Relaxed point defects in ZrSc2Ni2 (C2/m)

Each is one defect in a periodic cell, named by the atoms that it adds and removes. Nearby atoms may have rearranged, and its site needn't be the most stable one. Unless it was free, the lattice is the bulk crystal's, which may come from another functional.

One interstitial N atom (NNi20Sc20Zr10, net moment 3.5 μB), relaxed in r2SCAN with the lattice free:
51
Lattice="-2.5903 0 8.627 6.4144 8.1918 0.0315 -6.4144 8.1918 -0.0315" pbc="T T T"
Zr -1.716 3.272 -0.001
Zr -1.711 6.555 0.014
Zr -4.715 8.19 -0.017
Zr -1.711 9.824 0.014
Zr -1.716 13.108 -0.001
Ni 0.03 1.662 1.269
Ni 0.026 4.915 1.277
Ni 0.018 8.19 1.283
Ni 0.026 11.465 1.277
Ni 0.03 14.718 1.269
Ni 2.588 4.941 1.906
Ni -3.849 6.561 1.907
Ni 2.571 8.19 1.868
Ni -3.849 9.819 1.907
Ni 2.588 11.438 1.906
Sc -2.028 1.563 2.905
Sc -2.071 4.892 2.851
Sc -2.089 8.19 2.857
Sc -2.071 11.487 2.851
Sc -2.028 14.816 2.905
Sc 0.951 3.294 3.211
Sc 0.943 6.558 3.215
Sc -5.651 8.19 3.237
Sc 0.943 9.822 3.215
Sc 0.951 13.086 3.211
N 5.118 8.19 4.342
Sc -3.543 3.294 5.409
Sc -3.535 6.558 5.405
Sc 3.06 8.19 5.383
Sc -3.535 9.822 5.405
Sc -3.543 13.086 5.409
Sc -0.564 1.563 5.715
Sc -0.564 14.816 5.715
Sc -0.521 4.892 5.769
Sc -0.503 8.19 5.763
Sc -0.521 11.487 5.769
Ni -5.18 4.941 6.714
Ni 1.257 6.561 6.713
Ni 1.257 9.819 6.713
Ni -5.18 11.438 6.714
Ni -5.163 8.19 6.752
Ni -2.618 4.915 7.343
Ni -2.61 8.19 7.337
Ni -2.618 11.465 7.343
Ni -2.621 1.662 7.351
Ni -2.621 14.718 7.351
Zr -0.876 3.272 8.621
Zr -0.881 6.555 8.606
Zr 2.123 8.19 8.637
Zr -0.881 9.824 8.606
Zr -0.876 13.108 8.621
